Relaxed point defects in ThUCu4Si4 (P4/mmm)

Each is one defect in a periodic cell, named by the atoms that it adds and removes. Nearby atoms may have rearranged, and its site needn't be the most stable one. Unless it was free, the lattice is the bulk crystal's, which may come from another functional.

One interstitial F atom (Cu32FSi32Th8U8), relaxed in r2SCAN with the lattice free:
81
Lattice="-4.0772 -4.1059 -9.8492 -0.0079 0.0015 19.7005 -16.2837 -0.0377 -9.8441" pbc="T T T"
Cu -16.264 -2.135 -12.381
Cu -10.174 -4.098 -12.321
Si -18.289 -2.073 -11.097
Si -14.244 -2.083 -11.084
Th -8.134 -4.112 -9.897
Th -16.271 -0.055 -9.866
Si -18.306 -2.107 -8.667
Si -14.258 -2.133 -8.674
Si -10.158 -2.124 -8.666
Cu -12.211 -2.325 -7.462
Cu -16.277 -2.085 -7.39
Cu -8.138 -2.022 -7.393
Cu -14.289 -0.129 -7.372
Si -12.2 -0.377 -6.165
Si -16.256 -4.133 -6.112
Si -8.153 -4.026 -6.103
U -14.253 -2.109 -4.924
U -10.17 -2.105 -4.917
U -6.112 -2.05 -4.912
U -2.098 -2.044 -4.907
Si -12.202 -0.162 -3.708
Si -8.123 -0.051 -3.73
Cu -18.294 -4.132 -2.476
Cu -14.232 -4.113 -2.456
Cu -10.184 -4.111 -2.461
Cu -8.158 -2.103 -2.472
Cu -4.074 -2.044 -2.492
Cu -14.253 -0.047 -2.481
Cu -10.156 -0.038 -2.466
Cu -12.221 -2.158 -2.442
Cu -16.275 -2.127 -2.449
Si -18.316 -2.098 -1.197
Si -14.247 -2.091 -1.183
Si -10.18 -2.086 -1.201
Si -6.114 -2.051 -1.234
Th -4.069 -4.052 -0.104
Th -12.206 -0.05 -0.027
Th -8.131 -0.051 -0.047
Si -18.339 -2.141 1.23
Si -14.22 -2.139 1.235
Si -10.165 -2.099 1.206
Si -6.094 -2.082 1.18
Cu -16.278 -1.551 2.133
Cu -8.122 -2.111 2.446
Cu -4.059 -1.854 2.41
Cu -6.094 -0.053 2.446
Cu -2.052 -0.025 2.449
Cu -12.186 -2.07 2.478
Cu -10.148 -0.062 2.453
Cu -14.218 -0.045 2.463
Si -4.061 -3.805 3.706
Si -8.117 -0.109 3.749
Si -12.183 -4.12 3.754
Si -0.033 -0.015 3.751
F -16.285 -2.559 3.921
U -14.163 -2.082 4.946
U -10.156 -2.088 4.933
U -6.112 -2.026 4.938
U -2.027 -2.025 4.936
Si -8.157 -4.099 6.112
Si -8.13 -0.05 6.102
Si -16.262 -0.041 6.077
Si -12.171 -0.048 6.105
Si -4.084 -0.028 6.101
Si -0.029 -0.021 6.126
Cu -6.094 -4.083 7.355
Cu -12.2 -2.091 7.386
Cu -8.139 -2.069 7.385
Cu -4.057 -2.079 7.38
Cu -2.076 -0.005 7.379
Si -10.178 -2.057 8.638
Si -6.098 -2.052 8.635
Th -4.061 -0.025 9.845
Th -12.205 -0.035 9.933
Th -8.133 -0.034 9.86
Si -6.104 -2.081 11.056
Cu -4.078 -2.066 12.336
Cu -10.129 -0.117 12.335
Cu -6.086 -0.036 12.316
Cu -2.038 -0.014 12.32
Si -4.068 -0.013 13.597
